Relaxed structures from a DFT study of a Si dangling bond (backed by three C) near the interface of SiO2 on 4H-SiC(11-20)

They can include metastable forms and reference structures, such as a clean host or a free molecule. Learned potentials proposed many of the starting structures, and made any amorphous part.

A periodic cell (C160H7O114Si212, charge -1), relaxed in HSE06:
493
Lattice="10.6618 10.0772 0 -10.6618 10.0772 0 0.455 0.5969 26.1351" pbc="T T T"
C -2.565 12.189 0.541
C 8.108 12.191 0.547
C -4.252 9.516 0.614
C 6.418 9.519 0.625
Si -7.859 10.23 0.64
Si 2.795 10.229 0.635
C -7.838 12.145 0.615
C 2.823 12.152 0.6
Si -4.498 12.733 0.616
Si 4.587 5.181 0.731
C -6.111 7.073 0.67
C 4.55 7.079 0.67
Si -4.317 7.624 0.678
Si 6.346 7.613 0.678
Si -2.555 10.307 0.717
Si 8.119 10.285 0.736
Si 4.569 15.264 0.737
Si 1.032 2.631 0.784
C 0.935 4.527 0.795
C -4.328 4.591 0.838
Si -0.735 5.35 0.808
C -0.612 7.218 0.755
C -9.582 9.51 0.765
C 1.075 9.512 0.763
Si 1.015 12.709 0.79
Si 6.332 12.8 0.784
C 0.931 14.605 0.798
C -4.329 14.675 0.833
Si -0.748 15.424 0.807
C -0.611 17.296 0.759
Si 1.173 7.669 0.904
Si 1.174 17.745 0.907
Si -1.677 12.799 2.123
Si 0.128 0.169 2.235
Si -1.638 2.726 2.153
C -3.39 7.102 2.234
C 7.274 7.106 2.239
Si -1.618 7.775 2.242
C -6.989 9.608 2.206
C 3.672 9.615 2.205
C -1.655 9.658 2.236
C 9.017 9.656 2.245
Si -5.217 10.241 2.16
Si 5.447 10.221 2.169
Si 0.117 10.252 2.231
Si -6.948 12.732 2.201
Si 3.696 12.741 2.195
Si -1.618 17.844 2.248
C 0.119 2.053 2.276
C 3.687 4.545 2.252
C -1.634 4.616 2.286
Si -3.411 5.222 2.324
Si 1.92 5.155 2.297
Si -6.942 7.712 2.259
Si 3.721 7.708 2.256
C -5.206 12.106 2.297
C 0.112 12.132 2.278
C 5.461 12.11 2.269
C 3.683 14.625 2.255
C -1.64 14.693 2.283
Si 1.908 15.234 2.301
Si -3.424 15.282 2.304
C 1.985 7.028 2.384
C 1.985 17.104 2.387
C -4.307 9.613 3.729
C 6.355 9.614 3.733
C 2.792 12.134 3.749
C -2.53 12.162 3.729
C 8.132 12.162 3.732
Si 1.014 2.677 3.803
C -4.314 4.568 3.825
C 1.017 4.559 3.828
Si -0.748 5.212 3.816
Si 4.582 5.192 3.784
C -6.048 7.095 3.783
C -0.746 7.113 3.791
C 4.614 7.096 3.782
Si -4.282 7.734 3.77
Si 1.036 7.718 3.828
Si 6.382 7.726 3.769
C -9.634 9.606 3.774
C 1.025 9.607 3.77
Si -7.859 10.244 3.753
Si 2.797 10.242 3.752
Si -2.541 10.274 3.76
Si 8.126 10.269 3.767
C -7.873 12.134 3.756
Si -4.314 12.754 3.772
Si 1.007 12.753 3.798
Si 6.35 12.756 3.79
C -4.313 14.647 3.824
C 1.014 14.635 3.83
Si -0.757 15.283 3.81
Si 4.578 15.275 3.789
C -0.744 17.187 3.794
Si 1.036 17.793 3.831
Si 0.133 0.166 5.311
C 0.125 2.056 5.334
Si -1.645 2.691 5.297
C -1.643 4.578 5.339
C 3.688 4.571 5.324
Si -3.418 5.207 5.34
Si 1.917 5.2 5.342
C -3.407 7.102 5.316
C 7.256 7.102 5.317
Si -6.96 7.724 5.31
Si -1.637 7.734 5.318
Si 3.701 7.72 5.308
C -6.972 9.611 5.297
C -1.65 9.623 5.303
C 3.688 9.611 5.296
C 9.014 9.622 5.306
Si -5.196 10.249 5.283
Si 0.13 10.244 5.309
Si 5.462 10.242 5.286
C -5.196 12.137 5.331
C 0.126 12.133 5.333
C 5.461 12.135 5.322
Si -6.973 12.756 5.295
Si -1.65 12.766 5.289
Si 3.683 12.758 5.294
C 3.687 14.648 5.324
C -1.644 14.654 5.338
Si -3.421 15.28 5.335
Si 1.913 15.278 5.342
Si -1.637 17.807 5.319
C 1.924 7.097 5.353
C 1.925 17.174 5.355
C -6.074 7.099 6.845
C 4.587 7.099 6.844
Si -4.301 7.728 6.843
Si 6.361 7.725 6.843
C -4.31 9.615 6.833
C 6.351 9.614 6.833
Si -7.862 10.244 6.835
Si -2.535 10.25 6.838
Si 2.797 10.243 6.835
Si 8.127 10.248 6.84
C -7.867 12.138 6.839
C -2.536 12.142 6.841
C 2.794 12.137 6.836
C 8.124 12.142 6.841
Si 1.019 2.684 6.864
C -4.308 4.574 6.87
C 1.023 4.573 6.875
Si -0.75 5.209 6.862
Si 4.581 5.203 6.853
C -0.745 7.105 6.856
Si 1.031 7.726 6.868
C -9.64 9.615 6.853
C 1.02 9.614 6.852
Si -4.314 12.762 6.857
Si 1.016 12.761 6.862
Si 6.348 12.762 6.855
C 1.023 14.65 6.876
C -4.307 14.652 6.871
Si -0.752 15.284 6.861
Si 4.58 15.282 6.854
C -0.745 17.182 6.857
Si 1.031 17.803 6.87
C 0.125 2.064 8.407
Si -1.649 2.689 8.383
C -1.64 4.577 8.393
C 3.691 4.573 8.392
Si -3.415 5.208 8.395
Si 1.917 5.206 8.402
C -3.409 7.103 8.38
C 1.922 7.102 8.4
C 7.253 7.103 8.381
Si -6.965 7.724 8.373
Si -1.635 7.729 8.384
Si 3.697 7.723 8.372
C -6.976 9.612 8.377
C -1.648 9.618 8.379
C 3.685 9.612 8.376
C 9.015 9.618 8.38
Si -5.201 10.246 8.373
Si 0.128 10.248 8.386
Si 5.46 10.245 8.373
C -5.203 12.14 8.399
C 0.126 12.141 8.406
C 5.458 12.139 8.393
Si -6.98 12.761 8.374
Si -1.65 12.766 8.381
Si 3.68 12.761 8.372
C -1.64 14.655 8.393
C 3.69 14.65 8.391
Si -3.415 15.285 8.394
Si 1.916 15.283 8.402
C 1.922 17.179 8.401
Si -1.635 17.806 8.385
Si 0.129 20.326 8.387
Si 1.013 2.689 9.947
C -4.301 4.576 9.933
C 1.03 4.577 9.942
Si -0.744 5.209 9.918
Si 4.586 5.203 9.922
C -6.068 7.097 9.898
C -0.737 7.104 9.918
C 4.594 7.097 9.897
Si -4.294 7.728 9.91
Si 1.034 7.73 9.927
Si 6.368 7.727 9.909
C -9.648 9.622 9.929
C -4.315 9.617 9.915
C 1.013 9.621 9.928
C 6.346 9.617 9.914
Si -7.87 10.243 9.912
Si -2.539 10.248 9.912
Si 2.791 10.242 9.911
Si 8.123 10.247 9.912
C -7.876 12.135 9.903
C -2.543 12.142 9.923
C 2.786 12.135 9.901
C 8.118 12.142 9.922
Si -4.318 12.764 9.935
Si 1.013 12.766 9.946
Si 6.343 12.764 9.933
C -4.301 14.653 9.934
C 1.03 14.654 9.942
Si -0.745 15.286 9.918
Si 4.585 15.281 9.922
C -0.737 17.181 9.919
Si 1.034 17.807 9.928
C -3.379 7.105 11.438
C 7.283 7.105 11.438
Si -6.956 7.714 11.423
Si 3.706 7.713 11.422
C -1.655 9.623 11.447
C 3.678 9.603 11.449
C 9.007 9.623 11.448
Si -5.22 10.253 11.447
Si 5.442 10.252 11.446
Si -6.994 12.758 11.429
Si 3.667 12.758 11.427
C 0.11 2.081 11.509
Si -1.66 2.692 11.457
C -1.628 4.58 11.451
C 3.697 4.563 11.458
Si -3.404 5.208 11.459
Si 1.931 5.21 11.472
C 1.932 7.104 11.456
Si -1.61 7.736 11.452
C -6.983 9.604 11.45
Si 0.12 10.259 11.466
C -5.218 12.144 11.479
C 5.443 12.144 11.475
C 0.11 12.158 11.507
Si -1.66 12.769 11.456
C 3.697 14.64 11.457
C -1.627 14.657 11.451
Si -3.404 15.286 11.459
Si 1.931 15.288 11.472
C 1.932 17.182 11.457
Si -1.609 17.813 11.452
Si 0.12 20.336 11.467
C -6.009 7.037 12.893
C 4.653 7.037 12.892
Si -4.277 7.742 12.946
Si 6.385 7.741 12.945
C -7.929 12.113 12.908
C 2.733 12.113 12.905
C -4.283 4.572 13.013
C 1.081 4.623 13.044
Si -0.711 5.233 12.961
Si 4.599 5.16 12.998
C -0.705 7.115 12.994
Si 1.076 7.746 13.003
C -4.357 9.632 12.979
C 0.999 9.622 13
C 6.305 9.632 12.978
Si -7.897 10.234 12.981
Si -2.578 10.229 12.977
Si 2.765 10.233 12.979
Si 8.083 10.229 12.977
C -2.579 12.126 12.989
C 8.083 12.126 12.989
Si -4.333 12.766 13.03
Si 6.329 12.765 13.028
C -4.283 14.649 13.013
C 1.082 14.7 13.043
Si 4.599 15.237 12.998
Si -0.711 15.31 12.961
C -0.705 17.192 12.995
Si 1.076 17.823 13.004
C 0.999 19.699 13.002
Si 1.015 2.725 13.057
Si 1.016 12.802 13.053
Si -1.686 2.735 14.434
Si -6.801 7.687 14.387
Si 3.861 7.687 14.387
Si -7.093 12.676 14.426
Si 3.569 12.675 14.424
Si -1.684 12.811 14.433
C -1.626 4.615 14.468
Si -3.378 5.305 14.488
C -3.4 7.166 14.494
C 2.079 7.212 14.524
C 7.262 7.165 14.493
Si -1.64 7.705 14.514
C -6.948 9.528 14.477
C 3.714 9.528 14.476
C -1.674 9.56 14.456
C 8.987 9.56 14.457
Si 0.035 10.221 14.498
Si 10.696 10.221 14.5
C -1.626 14.692 14.468
Si -3.377 15.382 14.488
C 2.079 17.289 14.524
Si -1.64 17.782 14.515
C 0.059 2.042 14.587
C 3.725 4.501 14.58
Si 1.994 5.331 14.587
Si -5.218 10.226 14.566
Si 5.444 10.226 14.564
C -5.306 12.124 14.557
C 0.061 12.119 14.582
C 5.356 12.123 14.554
C 3.725 14.577 14.58
Si 1.994 15.408 14.587
H -2.166 9.937 15.359
H 8.494 9.936 15.36
H -7.784 12.167 15.627
H 2.879 12.165 15.625
O -5.901 7.276 15.724
O 4.76 7.276 15.723
O -4.233 5.013 15.848
O 0.961 5.066 15.813
O -0.961 6.928 15.837
O -7.605 9.485 15.783
O -4.462 9.474 15.819
O 0.562 9.469 15.848
O 3.057 9.486 15.782
O 6.2 9.474 15.817
O 5.478 12.771 15.849
O -4.233 15.091 15.848
O 0.962 15.144 15.813
O -0.962 17.004 15.838
O 0.561 19.545 15.849
Si -0.644 5.321 15.898
Si 1.786 8.415 15.95
O -5.187 12.774 15.853
Si -0.644 15.397 15.899
O 0.333 2.441 15.975
Si -4.367 7.831 15.964
Si 6.295 7.83 15.963
O -2.198 12.422 15.958
O 8.456 12.426 15.957
O 0.341 12.52 15.966
Si -5.673 14.36 15.98
Si 4.99 14.357 15.979
Si 1.785 18.492 15.95
Si -0.975 2.82 16.932
Si -0.964 12.894 16.928
O -1.058 4.438 17.202
O -1.053 14.511 17.203
O 1.665 7.628 17.343
O 1.664 17.704 17.343
O 4.358 4.603 17.417
O -3.73 7.509 17.423
O 6.934 7.508 17.421
O 4.361 14.668 17.418
O -0.975 2.097 18.338
O -0.944 12.162 18.33
Si 1.718 7.805 18.945
Si -3.511 8.129 18.919
Si 7.151 8.127 18.917
Si 1.718 17.881 18.945
O -2.07 8.878 18.985
O 8.593 8.875 18.986
Si -6.122 14.358 18.982
Si 4.544 14.356 18.985
O 5.842 9.055 19.147
O -7.373 8.059 19.227
O 3.29 8.056 19.228
O -4.821 9.055 19.152
O 0.608 8.919 19.34
O -6.68 12.896 19.28
O 3.984 12.899 19.302
O 0.608 18.994 19.343
O -4.561 14.405 19.362
O 6.106 14.398 19.364
O -6.949 10.448 19.63
O 3.717 10.446 19.625
O 1.389 6.482 19.825
O 1.392 16.558 19.825
Si -1.342 2.133 19.909
O 3.725 5.327 19.873
Si -6.267 9.035 19.867
Si 4.397 9.033 19.865
Si -1.33 12.211 19.896
O 3.735 15.415 19.866
Si -0.839 9.22 20.005
Si -0.84 19.295 20.006
O -3.478 7.08 20.136
O 7.178 7.08 20.134
O -2.878 12.567 20.105
O 7.771 12.554 20.144
O 1.714 2.003 20.274
Si -7.358 11.836 20.261
Si 3.306 11.827 20.268
O 1.716 12.066 20.285
O -0.982 10.754 20.444
O 9.68 10.752 20.443
Si -3.782 13.783 20.639
O -0.488 3.212 20.743
O -0.48 13.294 20.729
Si 6.871 13.783 20.653
Si 2.457 5.717 20.786
Si 2.463 15.792 20.781
Si 0.994 2.993 21.33
O -2.933 4.881 21.329
Si 0.996 13.069 21.327
O -2.93 14.96 21.319
O 1.739 4.42 21.402
O -0.928 8.431 21.399
O -6.081 8.659 21.423
O 4.587 8.66 21.422
O 1.757 14.487 21.391
O -0.928 18.514 21.405
Si -3.49 6.367 21.588
Si -3.495 16.441 21.586
O -4.823 13.297 21.742
O -6.925 11.88 21.807
O 3.741 11.856 21.817
O 5.812 13.326 21.757
O 3.015 6.627 22.005
O 3.019 16.696 22.006
O -5.006 6.382 22.165
O 5.651 6.377 22.161
Si -6.261 7.379 22.393
Si 4.401 7.379 22.393
O -2.547 7.021 22.718
Si -5.639 12.286 22.682
Si 5.012 12.299 22.691
O -2.558 17.108 22.713
O 1.021 2.322 22.806
Si -1.669 8.37 22.829
O 1.011 12.407 22.807
Si -1.672 18.447 22.832
O -4.761 10.987 22.993
O 5.926 11.032 23.024
O -2.664 9.591 23.137
O 8 9.598 23.15
O -6.277 7.886 23.919
O 4.389 7.898 23.915
Si -3.477 10.736 23.945
O -0.53 8.281 23.98
Si 7.216 10.756 23.959
O -2.599 12.095 23.957
O 8.112 12.108 23.966
O -6.095 12.992 24.035
O 4.524 13.002 24.045
O -0.532 18.363 23.983
O -0.588 3.778 24.09
O -0.648 13.822 24.096
Si 0.894 3.135 24.2
Si 0.836 13.216 24.198
O 2.271 3.983 24.392
O 2.207 14.103 24.372
O -3.054 14.662 24.443
O -3.05 4.555 24.466
Si -1.986 3.309 24.784
Si -2.059 13.368 24.806
Si 3.624 13.746 25.143
Si -6.947 13.722 25.175
Si -6.705 8.347 25.397
Si 3.959 8.344 25.398
Si -0.365 8.976 25.425
O -4.189 10.393 25.381
O 6.493 10.481 25.409
Si -0.362 19.049 25.43
Si -2.889 5.784 25.539
O -3.212 7.401 25.49
O 7.458 7.419 25.485
O -6.801 9.98 25.5
O 3.87 9.984 25.5
O -1.52 10.097 25.547
Si -2.899 15.863 25.543
O 4.289 5.128 25.551
O 0.962 9.947 25.556
O 9.148 10.107 25.55
O 4.314 15.167 25.557
O 0.964 20.023 25.559
O 0.765 2.441 25.661
O -1.282 5.638 25.715
O 2.47 7.745 25.721
O 0.775 12.517 25.657
O -1.283 15.733 25.705
O 2.472 17.814 25.727
H 6.016 12.962 25.752
H 1.921 5.514 26.059
H 1.909 15.601 26.062
